Relaxed structures: P4/nmm Ta2Se(001) on P63mc CdSe(10-10)

8 cells of Ta2Se(001) on 3 of CdSe(10-10), with [100] along [0001]; the film is strained by +4.7% and −3.6% in the plane and +0.1% along its normal. The learned potential PET-MAD placed the film on the substrate, for up to three pairs of terminations. DFT then relaxed up to 6 Å on each side of the interface, with the rest of the substrate held and the rest of the film rigid, and the same atoms of each slab alone.

The interface (36 Cd, 68 Se and 64 Ta atoms), relaxed in r2SCAN+rVV10:
168
Lattice="0 7.0487 0 -12.9854 0 0 0 0 53.76" pbc="T T F"
Se -10.822 4.154 6.837
Se -6.494 4.154 6.837
Se -2.165 4.154 6.837
Cd -10.818 6.536 7.674
Cd -6.49 6.536 7.674
Cd -2.161 6.536 7.674
Cd -8.657 3.524 8.185
Cd -4.328 3.524 8.185
Cd 0 3.524 8.185
Se -8.656 0.805 8.305
Se -4.327 0.805 8.305
Se 0.001 0.805 8.305
Se -8.658 4.354 10.739
Se -4.329 4.354 10.739
Se -0.001 4.354 10.739
Cd -8.656 7.003 10.824
Cd -4.328 7.003 10.824
Cd 0.001 7.003 10.824
Se -10.821 0.87 12.017
Se -6.493 0.87 12.017
Se -2.164 0.87 12.017
Cd -10.821 3.523 12.017
Cd -6.493 3.523 12.017
Cd -2.164 3.523 12.017
Se -10.821 4.394 14.516
Se -6.493 4.394 14.516
Se -2.164 4.394 14.516
Cd -10.821 7.047 14.516
Cd -6.493 7.047 14.516
Cd -2.164 7.047 14.516
Se -8.657 0.87 15.765
Se -4.329 0.87 15.765
Se 0 0.87 15.765
Cd -8.657 3.523 15.765
Cd -4.329 3.523 15.765
Cd 0 3.523 15.765
Se -8.657 4.394 18.264
Se -4.329 4.394 18.264
Se 0 4.394 18.264
Cd -8.657 7.047 18.264
Cd -4.329 7.047 18.264
Cd 0 7.047 18.264
Se -10.821 0.87 19.514
Se -6.493 0.87 19.514
Se -2.164 0.87 19.514
Cd -10.821 3.523 19.514
Cd -6.493 3.523 19.514
Cd -2.164 3.523 19.514
Se -10.821 4.394 22.013
Se -6.493 4.394 22.013
Se -2.164 4.394 22.013
Cd -10.821 7.047 22.013
Cd -6.493 7.047 22.013
Cd -2.164 7.047 22.013
Se -8.652 0.888 23.212
Se -4.334 0.888 23.213
Se 0.001 0.889 23.214
Cd -8.654 3.54 23.263
Cd -4.331 3.54 23.264
Cd 0 3.542 23.267
Cd -12.98 0.053 25.726
Cd -8.612 0.05 25.714
Cd -4.379 0.051 25.716
Se -8.643 4.396 25.793
Se -4.345 4.395 25.795
Se 0.001 4.395 25.802
Cd -10.811 3.148 26.521
Cd -2.174 3.149 26.517
Cd -6.494 3.151 26.597
Se -10.787 0.665 26.997
Se -2.194 0.665 26.985
Se -6.497 0.667 27.105
Se -11.419 2.593 29.878
Se -8.172 2.592 29.851
Se -4.907 2.593 29.855
Se -1.664 2.592 29.881
Se -11.418 6.086 29.893
Se -8.172 6.083 29.864
Se -4.908 6.082 29.865
Se -1.664 6.086 29.893
Ta -9.789 0.817 31.1
Ta -6.54 0.816 31.08
Ta -3.292 0.814 31.102
Ta -0.048 0.815 31.113
Ta -9.788 4.339 31.098
Ta -6.541 4.34 31.08
Ta -3.293 4.343 31.101
Ta -0.048 4.342 31.113
Ta -11.409 2.578 32.716
Ta -8.162 2.576 32.703
Ta -4.919 2.576 32.705
Ta -1.672 2.578 32.718
Ta -11.408 6.102 32.72
Ta -8.162 6.104 32.707
Ta -4.92 6.104 32.708
Ta -1.672 6.102 32.721
Ta -9.787 0.816 34.25
Ta -6.54 0.816 34.25
Ta -3.294 0.816 34.25
Ta -0.048 0.816 34.25
Ta -9.787 4.34 34.25
Ta -6.54 4.34 34.25
Ta -3.294 4.34 34.25
Ta -0.048 4.34 34.25
Ta -11.41 2.578 35.872
Ta -8.164 2.578 35.872
Ta -4.917 2.578 35.872
Ta -1.671 2.578 35.872
Ta -11.41 6.102 35.872
Ta -8.164 6.102 35.872
Ta -4.917 6.102 35.872
Ta -1.671 6.102 35.872
Se -9.786 0.816 37.081
Se -6.54 0.816 37.081
Se -3.293 0.816 37.081
Se -0.047 0.816 37.081
Se -9.786 4.341 37.081
Se -6.54 4.341 37.081
Se -3.293 4.341 37.081
Se -0.047 4.341 37.081
Se -11.409 2.579 39.88
Se -8.163 2.579 39.88
Se -4.916 2.579 39.88
Se -1.67 2.579 39.88
Se -11.409 6.103 39.88
Se -8.163 6.103 39.88
Se -4.916 6.103 39.88
Se -1.67 6.103 39.88
Ta -9.787 0.816 41.089
Ta -6.54 0.816 41.089
Ta -3.294 0.816 41.089
Ta -0.048 0.816 41.089
Ta -9.787 4.34 41.089
Ta -6.54 4.34 41.089
Ta -3.294 4.34 41.089
Ta -0.048 4.34 41.089
Ta -11.41 2.579 42.711
Ta -8.164 2.579 42.711
Ta -4.917 2.579 42.711
Ta -1.671 2.579 42.711
Ta -11.41 6.103 42.711
Ta -8.164 6.103 42.711
Ta -4.917 6.103 42.711
Ta -1.671 6.103 42.711
Ta -9.786 0.818 44.234
Ta -6.54 0.818 44.234
Ta -3.293 0.818 44.234
Ta -0.047 0.818 44.234
Ta -9.786 4.342 44.234
Ta -6.54 4.342 44.234
Ta -3.293 4.342 44.234
Ta -0.047 4.342 44.234
Ta -11.415 2.574 45.834
Ta -8.168 2.574 45.834
Ta -4.922 2.574 45.834
Ta -1.675 2.574 45.834
Ta -11.415 6.098 45.834
Ta -8.168 6.098 45.834
Ta -4.922 6.098 45.834
Ta -1.675 6.098 45.834
Se -9.79 0.818 47.036
Se -6.544 0.818 47.036
Se -3.297 0.818 47.036
Se -0.051 0.818 47.036
Se -9.79 4.342 47.036
Se -6.544 4.342 47.036
Se -3.297 4.342 47.036
Se -0.051 4.342 47.036

The strained slab of P4/nmm Ta2Se(001) alone (32 Se and 64 Ta atoms), relaxed in r2SCAN+rVV10:
96
Lattice="0 7.0487 0 -12.9854 0 0 0 0 30.24" pbc="T T F"
Se -11.408 2.626 6.515
Se -8.162 2.626 6.515
Se -4.915 2.626 6.515
Se -1.669 2.626 6.515
Se -11.408 6.15 6.515
Se -8.162 6.15 6.515
Se -4.915 6.15 6.515
Se -1.669 6.15 6.515
Ta -9.785 0.863 7.742
Ta -6.539 0.863 7.742
Ta -3.292 0.863 7.742
Ta -0.046 0.863 7.742
Ta -9.785 4.388 7.742
Ta -6.539 4.388 7.742
Ta -3.292 4.388 7.742
Ta -0.046 4.388 7.742
Ta -11.408 2.626 9.351
Ta -8.161 2.626 9.351
Ta -4.915 2.626 9.351
Ta -1.669 2.626 9.351
Ta -11.408 6.15 9.351
Ta -8.161 6.15 9.351
Ta -4.915 6.15 9.351
Ta -1.669 6.15 9.351
Ta -9.784 0.864 10.89
Ta -6.538 0.864 10.89
Ta -3.292 0.864 10.89
Ta -0.045 0.864 10.89
Ta -9.784 4.388 10.89
Ta -6.538 4.388 10.89
Ta -3.292 4.388 10.89
Ta -0.045 4.388 10.89
Ta -11.408 2.625 12.512
Ta -8.161 2.625 12.512
Ta -4.915 2.625 12.512
Ta -1.669 2.625 12.512
Ta -11.408 6.15 12.512
Ta -8.161 6.15 12.512
Ta -4.915 6.15 12.512
Ta -1.669 6.15 12.512
Se -9.784 0.864 13.721
Se -6.537 0.864 13.721
Se -3.291 0.864 13.721
Se -0.044 0.864 13.721
Se -9.784 4.388 13.721
Se -6.537 4.388 13.721
Se -3.291 4.388 13.721
Se -0.044 4.388 13.721
Se -11.407 2.626 16.52
Se -8.16 2.626 16.52
Se -4.914 2.626 16.52
Se -1.668 2.626 16.52
Se -11.407 6.151 16.52
Se -8.16 6.151 16.52
Se -4.914 6.151 16.52
Se -1.668 6.151 16.52
Ta -9.784 0.863 17.729
Ta -6.538 0.863 17.729
Ta -3.292 0.863 17.729
Ta -0.045 0.863 17.729
Ta -9.784 4.388 17.729
Ta -6.538 4.388 17.729
Ta -3.292 4.388 17.729
Ta -0.045 4.388 17.729
Ta -11.408 2.626 19.351
Ta -8.161 2.626 19.351
Ta -4.915 2.626 19.351
Ta -1.669 2.626 19.351
Ta -11.408 6.15 19.351
Ta -8.161 6.15 19.351
Ta -4.915 6.15 19.351
Ta -1.669 6.15 19.351
Ta -9.784 0.865 20.874
Ta -6.537 0.865 20.874
Ta -3.291 0.865 20.874
Ta -0.044 0.865 20.874
Ta -9.784 4.389 20.874
Ta -6.537 4.389 20.874
Ta -3.291 4.389 20.874
Ta -0.044 4.389 20.874
Ta -11.412 2.621 22.474
Ta -8.166 2.621 22.474
Ta -4.919 2.621 22.474
Ta -1.673 2.621 22.474
Ta -11.412 6.146 22.474
Ta -8.166 6.146 22.474
Ta -4.919 6.146 22.474
Ta -1.673 6.146 22.474
Se -9.787 0.865 23.676
Se -6.541 0.865 23.676
Se -3.295 0.865 23.676
Se -0.048 0.865 23.676
Se -9.787 4.389 23.676
Se -6.541 4.389 23.676
Se -3.295 4.389 23.676
Se -0.048 4.389 23.676
